Relaxed crystal structures

EuGaGeH (P3m1), relaxed in r2SCAN:
{"group": "P3m1", "cell": {"a": 4.179, "c": 4.759}, "sites": [["Eu", "1a", 0, 0, 0], ["Ga", "1b", "1/3", "2/3", 0.4448], ["Ge", "1c", "2/3", "1/3", 0.5606], ["H", "1b", "1/3", "2/3", 0.0773]]}

NaGeSiH (P3m1), relaxed in r2SCAN:
{"group": "P3m1", "cell": {"a": 3.891, "c": 5.425}, "sites": [["Na", "1a", 0, 0, 0], ["Si", "1b", "1/3", "2/3", 0.4394], ["Ge", "1c", "2/3", "1/3", 0.5969], ["H", "1b", "1/3", "2/3", 0.1539]]}

YScGeI (P3m1), relaxed in r2SCAN:
{"group": "P3m1", "cell": {"a": 4.086, "c": 7.708}, "sites": [["Y", "1a", 0, 0, 0], ["Ge", "1b", "1/3", "2/3", 0.2029], ["Sc", "1c", "2/3", "1/3", 0.3653], ["I", "1b", "1/3", "2/3", 0.6923]]}

YMgGeI (P3m1), relaxed in r2SCAN:
{"group": "P3m1", "cell": {"a": 4.225, "c": 8.205}, "sites": [["Y", "1a", 0, 0, 0], ["Ge", "1b", "1/3", "2/3", 0.1872], ["Mg", "1c", "2/3", "1/3", 0.3013], ["I", "1b", "1/3", "2/3", 0.7313]]}

YMgGeH (P-6m2), relaxed in r2SCAN:
{"group": "P-6m2", "cell": {"a": 4.323, "c": 4.179}, "sites": [["Y", "1a", 0, 0, 0], ["Mg", "1d", "1/3", "2/3", 0.5], ["Ge", "1f", "2/3", "1/3", 0.5], ["H", "1c", "1/3", "2/3", 0]]}

YMgGeCl (P3m1), relaxed in r2SCAN:
{"group": "P3m1", "cell": {"a": 4.223, "c": 6.705}, "sites": [["Y", "1a", 0, 0, 0], ["Mg", "1b", "1/3", "2/3", 0.6348], ["Ge", "1c", "2/3", "1/3", 0.7878], ["Cl", "1b", "1/3", "2/3", 0.2587]]}

GeNbS2 (P-6m2), relaxed in r2SCAN:
{"group": "P-6m2", "cell": {"a": 3.277, "c": 8.143}, "sites": [["Ge", "1a", 0, 0, 0], ["Nb", "1d", "1/3", "2/3", 0.5], ["S", "2i", "2/3", "1/3", 0.3049]]}

CaYGeBr (P3m1), relaxed in r2SCAN:
{"group": "P3m1", "cell": {"a": 4.206, "c": 7.684}, "sites": [["Y", "1a", 0, 0, 0], ["Ge", "1b", "1/3", "2/3", 0.1805], ["Ca", "1c", "2/3", "1/3", 0.3952], ["Br", "1b", "1/3", "2/3", 0.687]]}

Pt2GeTe (P3m1), relaxed in r2SCAN:
{"group": "P3m1", "cell": {"a": 3.978, "c": 6.366}, "sites": [["Pt", "1a", 0, 0, 0], ["Pt", "1c", "2/3", "1/3", 0.2454], ["Ge", "1b", "1/3", "2/3", 0.3701], ["Te", "1b", "1/3", "2/3", 0.8116]]}

Ni2GeTe (P3m1), relaxed in r2SCAN:
{"group": "P3m1", "cell": {"a": 3.812, "c": 5.875}, "sites": [["Ni", "1a", 0, 0, 0], ["Ni", "1c", "2/3", "1/3", 0.178], ["Ge", "1b", "1/3", "2/3", 0.305], ["Te", "1b", "1/3", "2/3", 0.7964]]}

Ir2GeTe (P3m1), relaxed in r2SCAN:
{"group": "P3m1", "cell": {"a": 3.945, "c": 6.313}, "sites": [["Ir", "1a", 0, 0, 0], ["Ir", "1c", "2/3", "1/3", 0.2597], ["Ge", "1b", "1/3", "2/3", 0.3633], ["Te", "1b", "1/3", "2/3", 0.8169]]}
